Relaxed structures from a DFT study of the Σ41 (443)[1-10] symmetric tilt grain boundary in fcc Al

They can include metastable forms and reference structures, such as a clean host or a free molecule. Learned potentials proposed many of the starting structures, and made any amorphous part.

One form of the boundary (Al92), relaxed in r2SCAN:
92
Lattice="2.8246 0 0 0 18.0866 0 0 0 29.2614" pbc="T T T"
Al 1.412 12.338 0.016
Al 0 14.792 0.333
Al 1.412 17.221 0.664
Al 0 1.517 1.014
Al 1.412 3.96 1.269
Al 0 6.413 1.543
Al 1.412 8.825 1.871
Al 0 11.218 2.185
Al 1.412 13.679 2.476
Al 0 16.147 2.812
Al 1.412 0.414 3.283
Al 0 2.848 3.46
Al 1.412 5.325 3.706
Al 0 7.751 4.052
Al 1.412 10.108 4.454
Al 0 12.535 4.602
Al 1.412 15.076 4.903
Al 1.412 1.746 5.747
Al 0 17.374 5.667
Al 0 4.223 5.835
Al 1.412 6.761 6.21
Al 0 9.085 6.83
Al 1.412 11.519 6.877
Al 0 13.938 6.902
Al 1.412 0.042 8.149
Al 0 2.476 8.102
Al 1.412 4.894 8.077
Al 0 15.805 8.769
Al 1.412 13.266 9.144
Al 0 10.789 9.232
Al 1.412 8.331 9.312
Al 0 6.033 10.075
Al 1.412 3.492 10.377
Al 0 1.064 10.525
Al 1.412 16.794 10.927
Al 0 14.368 11.273
Al 1.412 11.891 11.519
Al 0 9.457 11.696
Al 1.412 7.103 12.167
Al 0 4.636 12.503
Al 1.412 2.174 12.794
Al 0 17.869 13.108
Al 1.412 15.457 13.436
Al 0 13.003 13.71
Al 1.412 10.56 13.965
Al 0 8.178 14.315
Al 1.412 5.749 14.646
Al 0 3.295 14.963
Al 1.412 0.865 15.294
Al 0 16.57 15.645
Al 1.412 14.127 15.9
Al 0 11.673 16.174
Al 1.412 9.261 16.502
Al 0 6.869 16.816
Al 1.412 4.407 17.107
Al 0 1.94 17.443
Al 1.412 17.673 17.914
Al 0 15.239 18.09
Al 1.412 12.762 18.337
Al 0 10.336 18.683
Al 1.412 7.979 19.085
Al 0 5.551 19.233
Al 1.412 3.011 19.534
Al 0 0.712 20.297
Al 1.412 16.34 20.377
Al 0 13.864 20.466
Al 1.412 11.325 20.841
Al 0 4.149 21.533
Al 1.412 6.567 21.507
Al 0 9.002 21.461
Al 1.412 13.192 22.708
Al 0 15.61 22.733
Al 1.412 18.045 22.78
Al 0 2.282 23.399
Al 1.412 4.821 23.775
Al 0 7.297 23.863
Al 1.412 9.756 23.943
Al 0 12.054 24.706
Al 1.412 14.595 25.007
Al 0 17.022 25.155
Al 1.412 1.293 25.557
Al 0 3.719 25.903
Al 1.412 6.196 26.15
Al 0 8.63 26.327
Al 1.412 10.983 26.797
Al 0 13.451 27.133
Al 1.412 15.912 27.424
Al 0 0.218 27.739
Al 1.412 2.63 28.066
Al 0 5.083 28.34
Al 1.412 7.526 28.595
Al 0 9.909 28.946

One form of the boundary (Al90), relaxed in r2SCAN:
90
Lattice="2.8246 0 0 0 18.0866 0 0 0 28.6998" pbc="T T T"
Al 1.412 11.027 0.315
Al 0 13.5 0.67
Al 1.412 15.958 0.934
Al 0 0.271 1.118
Al 1.412 2.658 1.376
Al 0 5.094 1.652
Al 1.412 7.55 1.955
Al 0 9.954 2.415
Al 1.412 12.399 2.804
Al 0 14.843 3.132
Al 1.412 17.231 3.433
Al 0 1.546 3.621
Al 1.412 3.985 3.849
Al 0 6.441 4.137
Al 1.412 8.858 4.524
Al 0 11.297 4.937
Al 1.412 13.76 5.3
Al 0 16.117 5.76
Al 1.412 0.449 5.904
Al 0 2.882 6.037
Al 1.412 5.357 6.281
Al 0 7.775 6.662
Al 1.412 10.149 7.061
Al 0 12.678 7.41
Al 1.412 14.986 8.174
Al 1.412 1.797 8.314
Al 0 17.432 8.265
Al 0 4.257 8.393
Al 1.412 6.772 8.798
Al 0 9.091 9.361
Al 1.412 11.515 9.422
Al 0 2.48 10.637
Al 1.412 4.885 10.622
Al 1.412 0.051 10.673
Al 0 15.682 10.691
Al 1.412 13.345 11.352
Al 0 10.776 11.689
Al 1.412 8.283 11.771
Al 0 6.005 12.603
Al 1.412 3.465 12.897
Al 0 1.036 13.003
Al 1.412 16.706 13.119
Al 0 14.348 13.519
Al 1.412 11.899 13.834
Al 0 9.413 14.112
Al 1.412 7.06 14.665
Al 0 4.587 15.02
Al 1.412 2.128 15.284
Al 0 17.816 15.468
Al 1.412 15.428 15.726
Al 0 12.992 16.002
Al 1.412 10.536 16.305
Al 0 8.133 16.765
Al 1.412 5.688 17.154
Al 0 3.243 17.481
Al 1.412 0.855 17.783
Al 0 16.541 17.971
Al 1.412 14.101 18.199
Al 0 11.645 18.487
Al 1.412 9.228 18.874
Al 0 6.79 19.286
Al 1.412 4.327 19.65
Al 0 1.969 20.11
Al 1.412 17.638 20.254
Al 0 15.205 20.387
Al 1.412 12.73 20.631
Al 0 10.312 21.012
Al 1.412 7.938 21.411
Al 0 5.409 21.76
Al 1.412 3.101 22.524
Al 0 0.654 22.615
Al 0 13.83 22.743
Al 1.412 16.29 22.664
Al 1.412 11.314 23.148
Al 0 8.996 23.711
Al 1.412 6.572 23.772
Al 0 2.405 25.041
Al 1.412 13.202 24.972
Al 0 15.607 24.987
Al 1.412 18.035 25.023
Al 1.412 4.742 25.702
Al 0 7.311 26.039
Al 1.412 9.804 26.121
Al 0 12.081 26.952
Al 1.412 14.622 27.247
Al 0 17.051 27.353
Al 1.412 1.381 27.469
Al 0 3.739 27.869
Al 1.412 6.188 28.184
Al 0 8.674 28.462

One form of the boundary (Al186), relaxed in r2SCAN:
186
Lattice="5.6493 0 0 2.8246 18.0866 0 0 0 29.6652" pbc="T T T"
Al 4.947 13.628 0.082
Al 7.764 13.629 0.082
Al 3.528 16.064 0.393
Al 6.358 16.066 0.387
Al 2.117 0.381 0.708
Al 4.944 0.377 0.705
Al 0.706 2.783 0.998
Al 3.531 2.784 0.996
Al 2.119 5.225 1.258
Al 4.942 5.224 1.257
Al 3.531 7.662 1.585
Al 6.355 7.656 1.583
Al 2.115 10.089 1.912
Al 4.946 10.089 1.913
Al 3.531 12.491 2.225
Al 6.355 12.515 2.271
Al 4.944 14.962 2.554
Al 7.766 14.96 2.557
Al 3.53 17.383 2.922
Al 6.355 17.399 2.902
Al 2.114 1.686 3.247
Al 4.946 1.683 3.251
Al 0.705 4.112 3.437
Al 3.531 4.105 3.438
Al 2.12 6.574 3.72
Al 4.942 6.576 3.72
Al 3.53 9.005 4.086
Al 6.356 8.996 4.086
Al 2.115 11.368 4.465
Al 4.945 11.368 4.465
Al 3.53 13.786 4.633
Al 6.355 13.866 4.746
Al 4.984 16.31 5.068
Al 7.725 16.31 5.07
Al 0.705 0.565 5.607
Al 3.531 0.588 5.587
Al 2.116 2.999 5.717
Al 4.945 2.999 5.717
Al 3.531 5.453 5.822
Al 6.355 5.459 5.823
Al 2.123 7.986 6.24
Al 4.938 7.986 6.24
Al 3.531 10.333 6.809
Al 6.355 10.302 6.812
Al 4.969 12.75 6.874
Al 2.092 12.75 6.873
Al 3.531 15.072 6.924
Al 6.357 16.703 7.727
Al 2.139 1.172 8.108
Al 4.924 1.173 8.104
Al 0.706 3.626 8.069
Al 3.531 3.638 8.066
Al 2.117 6.06 8.055
Al 4.945 6.06 8.056
Al 3.531 16.989 8.663
Al 5.004 14.491 9.04
Al 7.707 14.489 9.04
Al 3.531 11.991 9.195
Al 6.356 11.977 9.199
Al 2.121 9.512 9.261
Al 4.941 9.511 9.262
Al 3.53 7.208 10.035
Al 6.356 7.207 10.037
Al 2.117 4.646 10.333
Al 4.946 4.646 10.336
Al 0.706 2.209 10.466
Al 3.532 2.221 10.469
Al 4.979 17.924 10.773
Al 7.731 17.923 10.772
Al 3.531 15.537 11.149
Al 6.355 15.55 11.192
Al 2.119 13.075 11.44
Al 4.943 13.075 11.441
Al 3.53 10.629 11.64
Al 6.356 10.626 11.645
Al 2.12 8.268 12.122
Al 4.942 8.271 12.119
Al 3.531 5.789 12.45
Al 6.356 5.794 12.451
Al 2.116 3.327 12.738
Al 4.946 3.329 12.745
Al 0.706 0.92 12.991
Al 3.532 0.934 13.025
Al 4.937 16.618 13.341
Al 7.774 16.616 13.34
Al 3.531 14.182 13.622
Al 6.355 14.184 13.628
Al 2.118 11.738 13.892
Al 4.944 11.737 13.891
Al 3.531 9.34 14.257
Al 6.355 9.34 14.258
Al 2.119 6.898 14.589
Al 4.943 6.904 14.581
Al 0.71 4.458 14.914
Al 3.527 4.458 14.915
Al 2.116 2.02 15.219
Al 4.946 2.022 15.226
Al 3.53 17.71 15.537
Al 6.357 17.706 15.541
Al 4.943 15.303 15.829
Al 7.768 15.304 15.83
Al 3.532 12.863 16.089
Al 6.355 12.861 16.09
Al 2.119 10.43 16.416
Al 4.943 10.425 16.418
Al 3.528 7.998 16.745
Al 6.359 7.997 16.745
Al 2.119 5.572 17.104
Al 4.943 5.595 17.058
Al 0.708 3.126 17.39
Al 3.53 3.124 17.386
Al 2.119 0.688 17.735
Al 4.944 0.703 17.755
Al 3.528 16.403 18.083
Al 6.36 16.401 18.079
Al 4.943 13.982 18.27
Al 7.769 13.974 18.27
Al 3.532 11.511 18.553
Al 6.354 11.513 18.553
Al 2.118 9.09 18.918
Al 4.944 9.081 18.919
Al 3.529 6.718 19.298
Al 6.359 6.718 19.298
Al 4.944 4.3 19.465
Al 2.119 4.221 19.579
Al 0.748 1.776 19.903
Al 3.49 1.776 19.901
Al 4.943 17.498 20.42
Al 7.769 17.522 20.44
Al 3.528 15.087 20.549
Al 6.358 15.087 20.549
Al 2.119 12.628 20.656
Al 4.943 12.634 20.655
Al 3.536 10.1 21.072
Al 6.351 10.1 21.072
Al 2.119 7.785 21.644
Al 4.943 7.753 21.642
Al 3.505 5.337 21.707
Al 6.382 5.336 21.706
Al 4.943 3.015 21.756
Al 2.117 1.383 22.56
Al 3.529 12.027 22.889
Al 6.357 12.027 22.888
Al 4.943 14.449 22.899
Al 7.768 14.46 22.902
Al 3.55 16.914 22.936
Al 6.335 16.914 22.941
Al 4.943 1.098 23.495
Al 0.767 3.597 23.872
Al 3.47 3.596 23.873
Al 2.118 6.11 24.032
Al 4.943 6.096 24.028
Al 3.533 8.576 24.095
Al 6.353 8.575 24.094
Al 2.118 10.879 24.87
Al 4.944 10.878 24.868
Al 3.528 13.44 25.168
Al 6.357 13.44 25.166
Al 4.942 15.866 25.301
Al 7.768 15.878 25.298
Al 0.743 0.163 25.605
Al 3.495 0.162 25.606
Al 2.118 2.537 26.025
Al 4.943 2.55 25.981
Al 3.531 5.011 26.273
Al 6.355 5.011 26.272
Al 2.118 7.461 26.477
Al 4.944 7.457 26.472
Al 3.532 9.816 26.952
Al 6.354 9.819 26.955
Al 2.118 12.292 27.284
Al 4.943 12.297 27.283
Al 3.528 14.758 27.577
Al 6.358 14.759 27.571
Al 7.768 17.166 27.823
Al 4.942 17.153 27.858
Al 0.7 1.47 28.173
Al 3.537 1.468 28.174
Al 2.119 3.903 28.46
Al 4.943 3.905 28.455
Al 6.356 6.348 28.724
Al 3.53 6.35 28.723
Al 2.119 8.746 29.09
Al 4.942 8.747 29.09
Al 3.531 11.183 29.414
Al 6.355 11.189 29.422

One form of the boundary (Al92), relaxed in r2SCAN:
92
Lattice="2.8246 0 0 0 18.0866 0 0 0 29.2613" pbc="T T T"
Al 0 14.723 0.285
Al 1.412 17.233 0.719
Al 1.412 4.025 1.294
Al 0 1.518 1.357
Al 0 6.442 1.564
Al 1.412 8.825 1.866
Al 0 11.181 2.165
Al 1.412 13.57 2.423
Al 0 15.967 2.7
Al 1.412 2.663 3.609
Al 1.412 18.067 3.645
Al 1.412 5.393 3.745
Al 0 7.783 4.084
Al 1.412 10.127 4.462
Al 0 12.535 4.606
Al 1.412 15.046 4.818
Al 0 3.932 5.703
Al 1.412 1.384 6.016
Al 1.412 6.751 6.232
Al 0 17.005 6.218
Al 0 9.099 6.821
Al 1.412 11.558 6.884
Al 0 14.016 6.894
Al 1.412 4.785 7.954
Al 0 2.415 8.183
Al 1.412 0.008 8.473
Al 0 15.757 8.891
Al 0 10.822 9.224
Al 1.412 13.292 9.159
Al 1.412 8.368 9.3
Al 0 6.028 9.948
Al 1.412 3.517 10.374
Al 0 1.096 10.682
Al 1.412 16.793 11.053
Al 0 14.38 11.363
Al 1.412 11.912 11.524
Al 0 9.485 11.68
Al 1.412 7.123 12.075
Al 0 4.686 12.449
Al 1.412 2.208 12.839
Al 0 17.869 13.229
Al 1.412 15.489 13.585
Al 0 13 13.74
Al 1.412 10.57 13.959
Al 0 8.196 14.269
Al 1.412 5.804 14.588
Al 0 3.364 14.916
Al 1.412 0.854 15.35
Al 1.412 14.061 15.925
Al 0 16.568 15.988
Al 0 11.645 16.195
Al 1.412 9.262 16.497
Al 0 6.906 16.796
Al 1.412 4.517 17.054
Al 0 2.119 17.33
Al 1.412 15.424 18.239
Al 1.412 0.019 18.276
Al 1.412 12.693 18.375
Al 0 10.304 18.715
Al 1.412 7.96 19.093
Al 0 5.551 19.236
Al 1.412 3.041 19.448
Al 0 14.154 20.334
Al 1.412 16.702 20.646
Al 0 1.081 20.849
Al 1.412 11.336 20.863
Al 0 4.071 21.524
Al 1.412 6.529 21.515
Al 0 8.988 21.451
Al 1.412 13.302 22.584
Al 0 15.671 22.814
Al 1.412 18.079 23.104
Al 0 2.329 23.522
Al 1.412 4.795 23.789
Al 0 7.264 23.855
Al 1.412 9.719 23.931
Al 0 12.058 24.578
Al 1.412 14.57 25.004
Al 0 16.991 25.312
Al 1.412 1.293 25.684
Al 0 3.706 25.994
Al 1.412 6.175 26.155
Al 0 8.602 26.31
Al 1.412 10.963 26.706
Al 0 13.4 27.079
Al 1.412 15.879 27.469
Al 0 0.218 27.859
Al 1.412 2.597 28.215
Al 0 5.087 28.371
Al 1.412 7.517 28.589
Al 0 9.891 28.9
Al 1.412 12.283 29.218

The cleaved cell (Al92), relaxed in r2SCAN:
92
Lattice="2.8246 0 0 0 18.0866 0 0 0 42.2614" pbc="T T F"
Al 1.413 4.614 6.898
Al 0.001 2.233 7.168
Al 1.413 17.95 7.46
Al 0.001 15.569 7.783
Al 1.413 13.19 8.098
Al 0.001 10.802 8.398
Al 1.413 8.408 8.672
Al 0.001 6.003 8.91
Al 1.413 3.484 9.365
Al 0.001 1.054 9.671
Al 1.413 16.726 9.977
Al 0.001 14.318 10.307
Al 1.413 11.903 10.608
Al 0.001 9.485 10.886
Al 1.413 7.058 11.148
Al 0.001 4.651 11.46
Al 1.413 2.2 11.833
Al 0.001 17.849 12.149
Al 1.413 15.443 12.485
Al 0.001 13.013 12.781
Al 1.413 10.59 13.076
Al 0.001 8.175 13.354
Al 1.413 5.763 13.654
Al 0.001 3.337 13.981
Al 1.413 0.904 14.318
Al 0.001 16.602 14.69
Al 1.413 14.162 14.963
Al 0.001 11.715 15.252
Al 1.413 9.291 15.544
Al 0.001 6.903 15.825
Al 1.413 4.456 16.11
Al 0.001 1.99 16.45
Al 1.413 17.726 16.941
Al 0.001 15.293 17.136
Al 1.413 12.812 17.401
Al 0.001 10.38 17.737
Al 1.413 8.022 18.094
Al 0.001 5.605 18.231
Al 1.413 3.07 18.525
Al 0.001 0.78 19.317
Al 1.413 16.408 19.408
Al 0.001 13.932 19.507
Al 1.413 11.387 19.891
Al 0.001 4.213 20.524
Al 1.413 6.624 20.508
Al 0.001 9.058 20.467
Al 1.413 13.256 21.737
Al 1.413 0.015 21.795
Al 0.001 15.667 21.753
Al 0.001 2.344 22.37
Al 1.413 4.888 22.754
Al 0.001 7.365 22.853
Al 1.413 9.824 22.945
Al 0.001 12.114 23.736
Al 1.413 14.648 24.03
Al 0.001 17.065 24.167
Al 1.413 1.337 24.524
Al 0.001 3.769 24.86
Al 1.413 6.25 25.125
Al 0.001 8.683 25.321
Al 1.413 11.034 25.811
Al 0.001 13.499 26.151
Al 1.413 15.946 26.437
Al 0.001 0.248 26.717
Al 1.413 2.672 27.009
Al 0.001 5.119 27.298
Al 1.413 7.558 27.571
Al 0.001 9.947 27.943
Al 1.413 12.38 28.28
Al 0.001 14.807 28.607
Al 1.413 17.219 28.908
Al 0.001 1.547 29.186
Al 1.413 3.97 29.48
Al 0.001 6.4 29.777
Al 1.413 8.806 30.112
Al 0.001 11.244 30.428
Al 1.413 13.695 30.801
Al 0.001 16.101 31.114
Al 1.413 0.442 31.376
Al 0.001 2.86 31.653
Al 1.413 5.274 31.955
Al 0.001 7.682 32.285
Al 1.413 10.097 32.59
Al 0.001 12.528 32.896
Al 1.413 15.046 33.352
Al 0.001 17.452 33.589
Al 1.413 1.758 33.863
Al 0.001 4.147 34.164
Al 1.413 6.526 34.479
Al 0.001 8.906 34.801
Al 1.413 11.277 35.094
Al 0.001 13.657 35.363
